Relaxed structures from a DFT study of these cases:
- a 2-atom Ag cluster on Si(100)-(2×1), with one H on each dimer atom
- a single Ag adatom on Si(100)-(2×1), with one H on each dimer atom
- a 3-atom Ag cluster on Si(100)-(2×1), with one H on each dimer atom
- a 4-atom Ag cluster on Si(100)-(2×1), with one H on each dimer atom
- a 5-atom Ag cluster on Si(100)-(2×1), with one H on each dimer atom
- a 6-atom Ag cluster on Si(100)-(2×1), with one H on each dimer atom

They can include metastable forms and reference structures, such as a clean host or a free molecule. Learned potentials proposed many of the starting structures, and made any amorphous part.

A slab (Ag4H24Si56), relaxed in r2SCAN+rVV10 with the first 32 atoms held:
84
Lattice="10.8715 0 0 0 10.8715 0 0 0 28.8" pbc="T T F"
H 0.804 0.807 2.006
H 6.238 0.805 2
H 1.911 1.913 2.006
H 7.349 1.916 2
H 3.522 3.525 2.006
H 8.956 3.523 2
H 4.629 4.631 2.006
H 10.066 4.633 2
H 0.802 6.241 2
H 6.24 6.243 2.006
H 7.347 7.349 2.006
H 1.913 7.351 2
H 3.52 8.959 2
H 8.958 8.961 2.006
H 4.631 10.069 2
H 10.064 10.067 2.006
Si -0.001 0.001 2.928
Si 5.434 0.001 2.928
Si 2.716 2.719 2.928
Si 8.152 2.719 2.928
Si -0.001 5.437 2.928
Si 5.434 5.437 2.928
Si 2.716 8.155 2.928
Si 8.152 8.155 2.928
Si 4.076 1.36 4.287
Si 9.511 1.36 4.287
Si 1.358 4.078 4.287
Si 6.793 4.078 4.287
Si 4.076 6.796 4.287
Si 9.511 6.796 4.287
Si 1.358 9.514 4.287
Si 6.793 9.514 4.287
Si 8.131 0.016 5.64
Si 5.449 2.698 5.64
Si 10.85 2.738 5.648
Si 8.171 5.417 5.648
Si 2.701 5.46 5.643
Si 0.021 8.139 5.643
Si 5.416 8.174 5.642
Si 2.736 10.854 5.642
Si 1.368 1.368 6.934
Si 4.074 4.079 6.928
Si 6.801 6.807 6.934
Si 9.512 9.512 6.928
Si 6.762 1.329 7.059
Si 9.504 4.071 7.082
Si 1.363 6.801 7.073
Si 4.075 9.513 7.06
Si 10.865 0.013 8.24
Si 5.446 5.431 8.241
Si 2.735 2.714 8.259
Si 8.147 8.174 8.259
Si 8.115 2.682 8.437
Si 0.011 5.45 8.453
Si 2.73 8.169 8.475
Si 5.41 10.849 8.493
Si 9.524 1.272 9.701
Si 1.419 4.022 9.699
Si 6.705 4.09 9.701
Si 9.455 6.856 9.698
Si 3.973 1.386 9.811
Si 4.162 6.678 9.788
Si 6.819 9.411 9.812
Si 1.239 9.601 9.787
Si 0.367 2.31 10.897
Si 7.743 5.805 10.897
Ag 3.498 8.939 10.925
Si 2.062 0.635 10.989
Si 4.925 3.195 10.975
Si 3.202 4.894 10.97
Si 6.069 7.5 10.989
Si 10.327 8.64 10.969
Si 8.628 10.363 10.975
Ag 5.422 10.86 11.682
H 10.857 2.709 12.286
H 8.142 5.423 12.286
H 2.308 0.393 12.441
H 5.332 2.875 12.379
H 2.801 5.313 12.367
H 5.826 7.746 12.441
H 10.747 8.239 12.367
H 8.309 10.771 12.38
Ag 2.09 7.542 12.753
Ag 3.963 9.39 13.471

A slab (Ag4H24Si56), relaxed in r2SCAN+rVV10 with the first 32 atoms held:
84
Lattice="10.8715 0 0 0 10.8715 0 0 0 28.8" pbc="T T F"
H 0.804 0.807 2.006
H 6.238 0.805 2
H 1.911 1.913 2.006
H 7.349 1.916 2
H 3.522 3.525 2.006
H 8.956 3.523 2
H 4.629 4.631 2.006
H 10.066 4.633 2
H 0.802 6.241 2
H 6.24 6.243 2.006
H 7.347 7.349 2.006
H 1.913 7.351 2
H 3.52 8.959 2
H 8.958 8.961 2.006
H 4.631 10.069 2
H 10.064 10.067 2.006
Si -0.001 0.001 2.928
Si 5.434 0.001 2.928
Si 2.716 2.719 2.928
Si 8.152 2.719 2.928
Si -0.001 5.437 2.928
Si 5.434 5.437 2.928
Si 2.716 8.155 2.928
Si 8.152 8.155 2.928
Si 4.076 1.36 4.287
Si 9.511 1.36 4.287
Si 1.358 4.078 4.287
Si 6.793 4.078 4.287
Si 4.076 6.796 4.287
Si 9.511 6.796 4.287
Si 1.358 9.514 4.287
Si 6.793 9.514 4.287
Si 8.134 0.022 5.647
Si 5.465 2.7 5.641
Si 10.846 2.743 5.641
Si 8.174 5.414 5.643
Si 2.693 5.46 5.646
Si 0.015 8.134 5.64
Si 5.413 8.171 5.648
Si 2.735 10.853 5.638
Si 1.345 1.353 6.916
Si 4.079 4.072 6.92
Si 6.803 6.793 6.935
Si 9.513 9.511 6.929
Si 6.811 1.379 7.083
Si 9.517 4.088 7.079
Si 1.335 6.788 7.075
Si 4.069 9.514 7.069
Si 10.855 0.014 8.249
Si 2.709 2.712 8.216
Si 5.421 5.443 8.249
Si 8.161 8.152 8.253
Si 5.44 0.011 8.443
Si 8.199 2.718 8.496
Si 10.869 5.427 8.501
Si 2.672 8.17 8.452
Si 3.961 1.384 9.679
Si 1.395 3.934 9.717
Si 6.747 4.153 9.737
Si 4.122 6.772 9.688
Si 6.877 9.487 9.691
Si 1.27 9.598 9.726
Si 9.655 1.331 9.776
Si 9.45 6.867 9.782
Si 4.847 3.202 10.851
Si 3.235 4.949 10.859
Si 7.526 6.058 10.927
Si 5.86 7.759 10.898
Si 8.642 10.421 10.937
Si 2.186 0.507 10.953
Si 10.336 8.715 10.953
Si 0.516 2.224 11.14
Ag 7.081 3.146 12.181
H 2.669 0.066 12.296
H 5.112 2.835 12.333
Ag 1.13 4.582 12.329
H 5.489 8.107 12.301
H 8.244 10.743 12.338
H 2.994 5.266 12.358
H 7.737 5.825 12.423
Ag 9.828 6.028 12.359
H 10.697 8.372 12.374
Ag 9.752 3.242 12.77
H 8.208 2.54 13.364

A slab (Ag4H24Si56), relaxed in PBEsol with the first 32 atoms held:
84
Lattice="10.8715 0 0 0 10.8715 0 0 0 28.8" pbc="T T F"
H 0.804 0.807 2.006
H 6.238 0.805 2
H 1.911 1.913 2.006
H 7.349 1.916 2
H 3.522 3.525 2.006
H 8.956 3.523 2
H 4.629 4.631 2.006
H 10.066 4.633 2
H 0.802 6.241 2
H 6.24 6.243 2.006
H 7.347 7.349 2.006
H 1.913 7.351 2
H 3.52 8.959 2
H 8.958 8.961 2.006
H 4.631 10.069 2
H 10.064 10.067 2.006
Si -0.001 0.001 2.928
Si 5.434 0.001 2.928
Si 2.716 2.719 2.928
Si 8.152 2.719 2.928
Si -0.001 5.437 2.928
Si 5.434 5.437 2.928
Si 2.716 8.155 2.928
Si 8.152 8.155 2.928
Si 4.076 1.36 4.287
Si 9.511 1.36 4.287
Si 1.358 4.078 4.287
Si 6.793 4.078 4.287
Si 4.076 6.796 4.287
Si 9.511 6.796 4.287
Si 1.358 9.514 4.287
Si 6.793 9.514 4.287
Si 8.133 0.018 5.644
Si 5.452 2.694 5.64
Si 10.846 2.737 5.642
Si 8.167 5.421 5.646
Si 2.698 5.461 5.635
Si 0.016 8.14 5.637
Si 5.421 8.17 5.639
Si 2.741 10.854 5.636
Si 1.352 1.349 6.92
Si 4.082 4.087 6.914
Si 6.784 6.79 6.942
Si 9.516 9.516 6.932
Si 4.09 9.519 7.05
Si 6.772 1.336 7.069
Si 9.502 4.077 7.068
Si 1.377 6.822 7.052
Si 2.697 2.742 8.213
Si 5.401 5.451 8.267
Si 8.141 8.169 8.25
Si 0.039 10.834 8.262
Si 8.122 2.701 8.442
Si 0.007 5.464 8.417
Si 2.745 8.179 8.45
Si 5.424 10.851 8.492
Si 9.587 1.304 9.656
Si 3.973 1.436 9.694
Si 1.415 4.053 9.669
Si 6.719 4.132 9.702
Si 9.456 6.858 9.677
Si 4.12 6.781 9.799
Si 6.853 9.438 9.792
Si 1.362 9.556 9.817
Si 2.099 0.622 10.928
Si 0.434 2.31 10.874
Si 4.866 3.283 10.887
Si 3.169 4.966 10.938
Si 7.716 5.879 10.899
Si 10.402 8.597 10.942
Si 8.776 10.342 10.872
Si 6.013 7.55 10.955
Ag 2.259 7.768 11.533
Ag 4.443 1.023 12.256
H 0.05 2.677 12.282
H 8.098 5.51 12.307
Ag 4.313 9.226 12.316
Ag 6.67 10.523 12.289
H 2.407 0.453 12.433
H 5.163 2.905 12.377
H 2.796 5.225 12.379
H 10.646 8.241 12.392
H 8.552 10.734 12.392
H 5.729 7.756 12.46

A slab (Ag4H24Si56), relaxed in rev-vdW-DF2 with the first 32 atoms held:
84
Lattice="10.8715 0 0 0 10.8715 0 0 0 28.8" pbc="T T F"
H 0.804 0.807 2.006
H 6.238 0.805 2
H 1.911 1.913 2.006
H 7.349 1.916 2
H 3.522 3.525 2.006
H 8.956 3.523 2
H 4.629 4.631 2.006
H 10.066 4.633 2
H 0.802 6.241 2
H 6.24 6.243 2.006
H 7.347 7.349 2.006
H 1.913 7.351 2
H 3.52 8.959 2
H 8.958 8.961 2.006
H 4.631 10.069 2
H 10.064 10.067 2.006
Si -0.001 0.001 2.928
Si 5.434 0.001 2.928
Si 2.716 2.719 2.928
Si 8.152 2.719 2.928
Si -0.001 5.437 2.928
Si 5.434 5.437 2.928
Si 2.716 8.155 2.928
Si 8.152 8.155 2.928
Si 4.076 1.36 4.287
Si 9.511 1.36 4.287
Si 1.358 4.078 4.287
Si 6.793 4.078 4.287
Si 4.076 6.796 4.287
Si 9.511 6.796 4.287
Si 1.358 9.514 4.287
Si 6.793 9.514 4.287
Si 2.701 5.457 5.649
Si 0.016 8.14 5.65
Si 8.131 0.016 5.656
Si 5.45 2.694 5.654
Si 10.853 2.734 5.654
Si 8.166 5.424 5.656
Si 5.418 8.175 5.652
Si 2.743 10.854 5.651
Si 1.358 1.348 6.947
Si 4.081 4.082 6.945
Si 6.783 6.796 6.959
Si 9.513 9.515 6.953
Si 6.766 1.331 7.095
Si 9.507 4.077 7.081
Si 1.382 6.822 7.075
Si 4.089 9.52 7.086
Si 2.707 2.73 8.263
Si 5.4 5.461 8.292
Si 8.139 8.168 8.282
Si 0.037 10.833 8.288
Si 0.012 5.461 8.445
Si 8.127 2.699 8.46
Si 2.745 8.178 8.497
Si 5.42 10.852 8.55
Si 9.581 1.303 9.692
Si 1.413 4.05 9.716
Si 6.729 4.136 9.719
Si 9.462 6.854 9.714
Si 3.971 1.432 9.787
Si 4.122 6.778 9.85
Si 6.854 9.427 9.849
Si 1.351 9.554 9.861
Si 0.415 2.317 10.935
Si 4.892 3.3 10.937
Si 7.734 5.861 10.947
Si 8.759 10.352 10.927
Si 2.082 0.612 11.005
Si 3.17 4.961 10.993
Si 6.02 7.536 11.02
Si 10.39 8.6 10.991
Ag 2.316 7.834 11.755
H 0.01 2.695 12.333
H 8.125 5.47 12.345
Ag 4.529 1.08 12.442
H 5.235 3.013 12.423
H 2.806 5.189 12.437
H 10.598 8.247 12.441
H 8.636 10.748 12.445
H 2.334 0.382 12.489
H 5.753 7.725 12.511
Ag 6.739 10.537 12.583
Ag 4.323 9.291 12.715

A slab (Ag4H24Si56), relaxed in PBEsol with the first 32 atoms held:
84
Lattice="10.8715 0 0 0 10.8715 0 0 0 28.8" pbc="T T F"
H 0.804 0.807 2.006
H 6.238 0.805 2
H 1.911 1.913 2.006
H 7.349 1.916 2
H 3.522 3.525 2.006
H 8.956 3.523 2
H 4.629 4.631 2.006
H 10.066 4.633 2
H 0.802 6.241 2
H 6.24 6.243 2.006
H 7.347 7.349 2.006
H 1.913 7.351 2
H 3.52 8.959 2
H 8.958 8.961 2.006
H 4.631 10.069 2
H 10.064 10.067 2.006
Si -0.001 0.001 2.928
Si 5.434 0.001 2.928
Si 2.716 2.719 2.928
Si 8.152 2.719 2.928
Si -0.001 5.437 2.928
Si 5.434 5.437 2.928
Si 2.716 8.155 2.928
Si 8.152 8.155 2.928
Si 4.076 1.36 4.287
Si 9.511 1.36 4.287
Si 1.358 4.078 4.287
Si 6.793 4.078 4.287
Si 4.076 6.796 4.287
Si 9.511 6.796 4.287
Si 1.358 9.514 4.287
Si 6.793 9.514 4.287
Si 8.131 0.017 5.637
Si 5.45 2.697 5.637
Si 10.848 2.74 5.647
Si 8.173 5.414 5.647
Si 2.702 5.457 5.639
Si 0.018 8.14 5.639
Si 5.42 8.173 5.636
Si 2.735 10.858 5.636
Si 1.373 1.374 6.931
Si 4.078 4.079 6.925
Si 6.808 6.811 6.931
Si 9.512 9.516 6.925
Si 4.081 9.519 7.04
Si 6.762 1.329 7.053
Si 9.498 4.065 7.083
Si 1.353 6.792 7.058
Si 10.867 0.018 8.232
Si 5.451 5.434 8.232
Si 2.741 2.715 8.262
Si 8.149 8.179 8.262
Si 8.11 2.676 8.44
Si 0.005 5.443 8.446
Si 2.729 8.167 8.426
Si 5.412 10.85 8.485
Si 9.523 1.26 9.7
Si 1.413 4.018 9.693
Si 6.694 4.089 9.7
Si 9.451 6.85 9.693
Si 3.974 1.383 9.813
Si 4.151 6.68 9.757
Si 6.816 9.412 9.813
Si 1.242 9.589 9.758
Ag 3.545 8.984 10.765
Si 0.373 2.295 10.887
Si 7.728 5.811 10.887
Si 2.058 0.615 10.974
Si 4.905 3.209 10.975
Si 3.185 4.916 10.955
Si 6.049 7.496 10.974
Si 10.349 8.623 10.955
Si 8.642 10.343 10.975
Ag 5.433 0 11.573
H 10.869 2.689 12.291
H 2.763 5.422 12.348
H 8.123 5.435 12.291
H 10.854 8.201 12.349
H 2.32 0.347 12.435
H 5.314 2.899 12.394
H 5.78 7.758 12.435
H 8.332 10.752 12.394
Ag 2.078 7.535 12.508
Ag 3.94 9.37 13.321

A slab (Ag4H24Si56), relaxed in rev-vdW-DF2 with the first 32 atoms held:
84
Lattice="10.8715 0 0 0 10.8715 0 0 0 28.8" pbc="T T F"
H 0.804 0.807 2.006
H 6.238 0.805 2
H 1.911 1.913 2.006
H 7.349 1.916 2
H 3.522 3.525 2.006
H 8.956 3.523 2
H 4.629 4.631 2.006
H 10.066 4.633 2
H 0.802 6.241 2
H 6.24 6.243 2.006
H 7.347 7.349 2.006
H 1.913 7.351 2
H 3.52 8.959 2
H 8.958 8.961 2.006
H 4.631 10.069 2
H 10.064 10.067 2.006
Si -0.001 0.001 2.928
Si 5.434 0.001 2.928
Si 2.716 2.719 2.928
Si 8.152 2.719 2.928
Si -0.001 5.437 2.928
Si 5.434 5.437 2.928
Si 2.716 8.155 2.928
Si 8.152 8.155 2.928
Si 4.076 1.36 4.287
Si 9.511 1.36 4.287
Si 1.358 4.078 4.287
Si 6.793 4.078 4.287
Si 4.076 6.796 4.287
Si 9.511 6.796 4.287
Si 1.358 9.514 4.287
Si 6.793 9.514 4.287
Si 8.132 0.015 5.65
Si 5.449 2.698 5.65
Si 10.851 2.738 5.657
Si 8.171 5.418 5.657
Si 2.702 5.46 5.654
Si 0.022 8.14 5.654
Si 5.415 8.174 5.653
Si 2.736 10.853 5.653
Si 4.075 4.079 6.949
Si 9.513 9.513 6.949
Si 1.373 1.37 6.952
Si 6.803 6.811 6.952
Si 6.76 1.326 7.077
Si 9.505 4.072 7.095
Si 1.367 6.805 7.092
Si 4.075 9.513 7.084
Si 10.868 0.016 8.266
Si 2.74 2.711 8.291
Si 5.449 5.434 8.266
Si 8.144 8.178 8.291
Si 8.116 2.682 8.455
Si 0.013 5.451 8.472
Si 2.733 8.171 8.513
Si 5.409 10.847 8.526
Si 9.523 1.275 9.731
Si 1.419 4.025 9.729
Si 6.708 4.089 9.731
Si 9.458 6.857 9.729
Si 4.164 6.678 9.822
Si 1.24 9.602 9.822
Si 3.977 1.384 9.855
Si 6.818 9.415 9.855
Si 0.36 2.319 10.937
Si 7.752 5.798 10.937
Si 2.059 0.638 11.034
Si 4.93 3.2 11.018
Si 3.201 4.894 11.01
Si 6.072 7.497 11.034
Si 10.328 8.639 11.009
Si 8.634 10.368 11.018
Ag 3.476 8.915 11.063
Ag 5.426 10.864 11.785
H 10.842 2.721 12.333
H 8.155 5.409 12.333
H 5.346 2.898 12.433
H 2.8 5.316 12.414
H 10.75 8.237 12.414
H 8.332 10.784 12.434
H 2.297 0.402 12.497
H 5.835 7.734 12.497
Ag 2.104 7.56 13.009
Ag 3.993 9.427 13.632

A slab (Ag5H24Si56, net moment 1 μB), relaxed in r2SCAN+rVV10 with the first 32 atoms held:
85
Lattice="10.8715 0 0 0 10.8715 0 0 0 28.8" pbc="T T F"
H 0.804 0.807 2.006
H 6.238 0.805 2
H 1.911 1.913 2.006
H 7.349 1.916 2
H 3.522 3.525 2.006
H 8.956 3.523 2
H 4.629 4.631 2.006
H 10.066 4.633 2
H 0.802 6.241 2
H 6.24 6.243 2.006
H 7.347 7.349 2.006
H 1.913 7.351 2
H 3.52 8.959 2
H 8.958 8.961 2.006
H 4.631 10.069 2
H 10.064 10.067 2.006
Si -0.001 0.001 2.928
Si 5.434 0.001 2.928
Si 2.716 2.719 2.928
Si 8.152 2.719 2.928
Si -0.001 5.437 2.928
Si 5.434 5.437 2.928
Si 2.716 8.155 2.928
Si 8.152 8.155 2.928
Si 4.076 1.36 4.287
Si 9.511 1.36 4.287
Si 1.358 4.078 4.287
Si 6.793 4.078 4.287
Si 4.076 6.796 4.287
Si 9.511 6.796 4.287
Si 1.358 9.514 4.287
Si 6.793 9.514 4.287
Si 8.133 0.022 5.641
Si 5.446 2.695 5.645
Si 10.855 2.734 5.636
Si 8.167 5.422 5.647
Si 2.696 5.456 5.641
Si 0.022 8.143 5.644
Si 5.41 8.179 5.647
Si 2.738 10.852 5.642
Si 1.362 1.356 6.93
Si 4.065 4.072 6.934
Si 6.785 6.804 6.938
Si 9.517 9.524 6.934
Si 6.77 1.336 7.067
Si 9.509 4.08 7.058
Si 1.381 6.819 7.067
Si 4.078 9.511 7.076
Si 10.869 0.016 8.267
Si 2.702 2.721 8.268
Si 5.415 5.442 8.251
Si 8.147 8.174 8.251
Si 8.126 2.716 8.418
Si 0.002 5.464 8.417
Si 2.728 8.173 8.488
Si 5.417 10.861 8.488
Si 9.555 1.346 9.697
Si 1.372 4.035 9.697
Si 6.739 4.136 9.685
Si 9.454 6.85 9.685
Si 3.988 1.408 9.772
Si 4.135 6.743 9.774
Si 6.846 9.454 9.774
Si 1.31 9.601 9.772
Si 0.396 2.322 10.946
Si 4.932 3.269 10.918
Si 3.195 4.869 10.902
Si 7.712 5.878 10.909
Si 6.02 7.57 10.943
Si 10.32 8.658 10.917
Si 8.72 10.394 10.902
Si 2.058 0.66 10.991
H 0.016 2.701 12.339
H 8.08 5.51 12.31
Ag 4.468 1.05 12.367
H 5.252 2.99 12.394
H 2.821 5.042 12.41
H 5.764 7.825 12.425
H 10.6 8.338 12.393
Ag 1.669 9.124 12.364
H 8.548 10.769 12.409
H 2.28 0.438 12.5
Ag 3.108 6.929 12.504
Ag 6.661 10.478 12.503
Ag 4.285 9.305 12.962

A slab (Ag5H24Si56, net moment 1 μB), relaxed in r2SCAN+rVV10 with the first 32 atoms held:
85
Lattice="10.8715 0 0 0 10.8715 0 0 0 28.8" pbc="T T F"
H 0.804 0.807 2.006
H 6.238 0.805 2
H 1.911 1.913 2.006
H 7.349 1.916 2
H 3.522 3.525 2.006
H 8.956 3.523 2
H 4.629 4.631 2.006
H 10.066 4.633 2
H 0.802 6.241 2
H 6.24 6.243 2.006
H 7.347 7.349 2.006
H 1.913 7.351 2
H 3.52 8.959 2
H 8.958 8.961 2.006
H 4.631 10.069 2
H 10.064 10.067 2.006
Si -0.001 0.001 2.928
Si 5.434 0.001 2.928
Si 2.716 2.719 2.928
Si 8.152 2.719 2.928
Si -0.001 5.437 2.928
Si 5.434 5.437 2.928
Si 2.716 8.155 2.928
Si 8.152 8.155 2.928
Si 4.076 1.36 4.287
Si 9.511 1.36 4.287
Si 1.358 4.078 4.287
Si 6.793 4.078 4.287
Si 4.076 6.796 4.287
Si 9.511 6.796 4.287
Si 1.358 9.514 4.287
Si 6.793 9.514 4.287
Si 8.137 0.021 5.64
Si 5.454 2.705 5.641
Si 10.855 2.742 5.644
Si 8.175 5.423 5.644
Si 2.692 5.454 5.649
Si 0.016 8.129 5.648
Si 5.42 8.163 5.634
Si 2.725 10.859 5.634
Si 1.343 1.35 6.934
Si 4.072 4.077 6.931
Si 6.782 6.782 6.935
Si 9.51 9.511 6.929
Si 4.067 9.506 7.026
Si 6.816 1.384 7.056
Si 9.541 4.108 7.067
Si 1.334 6.772 7.083
Si 2.719 2.703 8.243
Si 8.132 8.162 8.242
Si 10.841 0.008 8.267
Si 5.442 5.408 8.269
Si 5.43 0 8.388
Si 8.192 2.759 8.444
Si 2.702 8.14 8.435
Si 10.869 5.435 8.558
Si 4.031 1.378 9.661
Si 4.12 6.731 9.73
Si 6.809 9.473 9.661
Si 1.292 9.561 9.728
Si 9.564 1.359 9.778
Si 1.446 3.962 9.792
Si 6.792 4.13 9.782
Si 9.394 6.886 9.781
Si 2.303 0.425 10.917
Si 5.021 3.084 10.912
Si 3.361 4.823 10.921
Si 5.857 7.744 10.916
Si 10.252 8.807 10.917
Si 8.515 10.465 10.912
Si 0.588 2.095 10.971
Si 7.527 6.029 10.971
Ag 1.716 7.164 10.971
Ag 7.769 2.349 11.598
H 2.697 0.051 12.306
H 5.283 2.717 12.344
H 5.484 8.137 12.307
H 8.15 10.725 12.344
H 0.311 2.354 12.431
H 7.794 5.76 12.43
H 10.43 8.638 12.447
H 3.223 4.997 12.458
Ag 10.215 6.651 12.458
Ag 9.566 4.038 12.568
Ag 1.267 4.875 12.556

A slab (Ag5H24Si56, net moment 1 μB), relaxed in r2SCAN+rVV10 with the first 32 atoms held:
85
Lattice="10.8715 0 0 0 10.8715 0 0 0 28.8" pbc="T T F"
H 0.804 0.807 2.006
H 6.238 0.805 2
H 1.911 1.913 2.006
H 7.349 1.916 2
H 3.522 3.525 2.006
H 8.956 3.523 2
H 4.629 4.631 2.006
H 10.066 4.633 2
H 0.802 6.241 2
H 6.24 6.243 2.006
H 7.347 7.349 2.006
H 1.913 7.351 2
H 3.52 8.959 2
H 8.958 8.961 2.006
H 4.631 10.069 2
H 10.064 10.067 2.006
Si -0.001 0.001 2.928
Si 5.434 0.001 2.928
Si 2.716 2.719 2.928
Si 8.152 2.719 2.928
Si -0.001 5.437 2.928
Si 5.434 5.437 2.928
Si 2.716 8.155 2.928
Si 8.152 8.155 2.928
Si 4.076 1.36 4.287
Si 9.511 1.36 4.287
Si 1.358 4.078 4.287
Si 6.793 4.078 4.287
Si 4.076 6.796 4.287
Si 9.511 6.796 4.287
Si 1.358 9.514 4.287
Si 6.793 9.514 4.287
Si 8.129 0.018 5.646
Si 5.45 2.697 5.647
Si 10.851 2.739 5.65
Si 8.172 5.415 5.649
Si 2.701 5.459 5.642
Si 0.022 8.139 5.641
Si 5.413 8.176 5.649
Si 2.737 10.853 5.65
Si 1.354 1.355 6.934
Si 4.076 4.081 6.926
Si 6.786 6.789 6.93
Si 9.515 9.515 6.921
Si 6.784 1.353 7.077
Si 9.517 4.082 7.083
Si 1.382 6.82 7.064
Si 4.076 9.515 7.082
Si 2.704 2.735 8.244
Si 8.174 8.133 8.233
Si 10.862 -0.001 8.255
Si 5.428 5.434 8.259
Si 0.028 5.465 8.45
Si 8.14 2.704 8.459
Si 2.731 8.171 8.503
Si 5.425 10.861 8.5
Si 9.56 1.296 9.71
Si 1.431 4.049 9.708
Si 6.74 4.136 9.706
Si 9.487 6.872 9.708
Si 3.982 1.463 9.776
Si 4.167 6.756 9.793
Si 6.916 9.417 9.755
Si 1.309 9.607 9.783
Si 0.42 2.315 10.911
Si 4.936 3.266 10.948
Si 7.752 5.868 10.913
Si 2.111 0.613 10.98
Si 3.211 4.95 10.97
Si 6.049 7.561 10.98
Si 10.375 8.659 10.97
Si 8.684 10.376 10.968
Ag 4.861 10.237 11.138
Ag 2.857 8.326 11.644
H 0.031 2.701 12.302
H 8.133 5.474 12.304
H 2.344 0.359 12.433
H 5.331 2.914 12.381
H 2.827 5.265 12.382
H 5.806 7.803 12.435
H 10.71 8.259 12.372
H 8.291 10.752 12.363
Ag 5.614 0.962 13.135
Ag 4.212 9.628 13.698
Ag 2.454 7.713 14.206

A slab (Ag5H24Si56), relaxed in r2SCAN+rVV10 with the first 32 atoms held:
85
Lattice="10.8715 0 0 0 10.8715 0 0 0 28.8" pbc="T T F"
H 0.804 0.807 2.006
H 6.238 0.805 2
H 1.911 1.913 2.006
H 7.349 1.916 2
H 3.522 3.525 2.006
H 8.956 3.523 2
H 4.629 4.631 2.006
H 10.066 4.633 2
H 0.802 6.241 2
H 6.24 6.243 2.006
H 7.347 7.349 2.006
H 1.913 7.351 2
H 3.52 8.959 2
H 8.958 8.961 2.006
H 4.631 10.069 2
H 10.064 10.067 2.006
Si -0.001 0.001 2.928
Si 5.434 0.001 2.928
Si 2.716 2.719 2.928
Si 8.152 2.719 2.928
Si -0.001 5.437 2.928
Si 5.434 5.437 2.928
Si 2.716 8.155 2.928
Si 8.152 8.155 2.928
Si 4.076 1.36 4.287
Si 9.511 1.36 4.287
Si 1.358 4.078 4.287
Si 6.793 4.078 4.287
Si 4.076 6.796 4.287
Si 9.511 6.796 4.287
Si 1.358 9.514 4.287
Si 6.793 9.514 4.287
Si 8.129 0.017 5.639
Si 5.448 2.697 5.639
Si 10.853 2.736 5.635
Si 8.165 5.424 5.638
Si 2.701 5.46 5.639
Si 0.021 8.141 5.638
Si 5.417 8.172 5.64
Si 2.744 10.846 5.639
Si 1.365 1.353 6.912
Si 4.08 4.084 6.923
Si 6.788 6.801 6.934
Si 9.506 9.51 6.923
Si 9.509 4.081 7.05
Si 6.767 1.336 7.062
Si 1.382 6.823 7.062
Si 4.083 9.507 7.073
Si 10.869 0.005 8.206
Si 2.713 2.72 8.206
Si 5.423 5.446 8.232
Si 8.144 8.166 8.232
Si 8.127 2.712 8.407
Si 0.005 5.462 8.407
Si 2.742 8.162 8.486
Si 5.427 10.847 8.486
Si 9.568 1.321 9.637
Si 1.397 4.021 9.638
Si 3.995 1.429 9.709
Si 6.747 4.148 9.667
Si 9.441 6.843 9.667
Si 1.289 9.594 9.709
Si 4.158 6.731 9.769
Si 6.858 9.431 9.768
Si 3.208 4.856 10.835
Si 8.734 10.382 10.835
Si 2.067 0.65 10.856
Si 0.397 2.321 10.855
Si 4.947 3.26 10.854
Si 7.722 5.867 10.89
Si 6.04 7.549 10.921
Si 10.329 8.643 10.853
Ag 4.474 0.978 12.283
H 0.022 2.696 12.252
H 5.269 2.961 12.319
H 2.817 5.019 12.341
H 8.114 5.476 12.277
H 10.628 8.32 12.319
Ag 1.74 9.116 12.283
H 8.57 10.773 12.341
H 2.293 0.426 12.369
H 5.785 7.804 12.405
Ag 3.107 6.896 12.46
Ag 6.692 10.482 12.457
Ag 4.343 9.246 12.918

A slab (Ag5H24Si56), relaxed in r2SCAN+rVV10 with the first 32 atoms held:
85
Lattice="10.8715 0 0 0 10.8715 0 0 0 28.8" pbc="T T F"
H 0.804 0.807 2.006
H 6.238 0.805 2
H 1.911 1.913 2.006
H 7.349 1.916 2
H 3.522 3.525 2.006
H 8.956 3.523 2
H 4.629 4.631 2.006
H 10.066 4.633 2
H 0.802 6.241 2
H 6.24 6.243 2.006
H 7.347 7.349 2.006
H 1.913 7.351 2
H 3.52 8.959 2
H 8.958 8.961 2.006
H 4.631 10.069 2
H 10.064 10.067 2.006
Si -0.001 0.001 2.928
Si 5.434 0.001 2.928
Si 2.716 2.719 2.928
Si 8.152 2.719 2.928
Si -0.001 5.437 2.928
Si 5.434 5.437 2.928
Si 2.716 8.155 2.928
Si 8.152 8.155 2.928
Si 4.076 1.36 4.287
Si 9.511 1.36 4.287
Si 1.358 4.078 4.287
Si 6.793 4.078 4.287
Si 4.076 6.796 4.287
Si 9.511 6.796 4.287
Si 1.358 9.514 4.287
Si 6.793 9.514 4.287
Si 8.129 0.017 5.639
Si 5.448 2.697 5.638
Si 10.853 2.737 5.635
Si 8.165 5.424 5.637
Si 2.701 5.46 5.639
Si 0.021 8.142 5.638
Si 5.417 8.172 5.64
Si 2.744 10.846 5.639
Si 1.365 1.353 6.912
Si 4.079 4.083 6.923
Si 6.788 6.801 6.933
Si 9.507 9.51 6.923
Si 9.508 4.081 7.049
Si 6.766 1.336 7.062
Si 1.382 6.824 7.061
Si 4.082 9.507 7.072
Si 10.87 0.006 8.207
Si 2.712 2.72 8.207
Si 5.423 5.445 8.229
Si 8.144 8.166 8.229
Si 8.125 2.713 8.405
Si 0.005 5.464 8.405
Si 2.743 8.162 8.485
Si 5.427 10.847 8.485
Si 9.565 1.321 9.635
Si 1.398 4.025 9.635
Si 3.995 1.429 9.711
Si 6.745 4.148 9.666
Si 9.441 6.845 9.665
Si 1.289 9.594 9.711
Si 4.16 6.73 9.766
Si 6.859 9.43 9.765
Si 3.208 4.858 10.834
Si 8.732 10.381 10.834
Si 2.059 0.659 10.854
Si 0.39 2.329 10.852
Si 4.947 3.26 10.855
Si 7.721 5.868 10.887
Si 6.04 7.55 10.917
Si 10.33 8.643 10.855
H 0.014 2.705 12.248
Ag 4.445 0.953 12.276
H 5.268 2.961 12.318
H 2.82 5.013 12.342
H 8.11 5.48 12.275
H 10.627 8.321 12.317
Ag 1.765 9.147 12.275
H 8.577 10.77 12.342
H 2.279 0.441 12.373
H 5.793 7.797 12.405
Ag 3.069 6.892 12.464
Ag 6.698 10.518 12.464
Ag 4.373 9.216 12.895
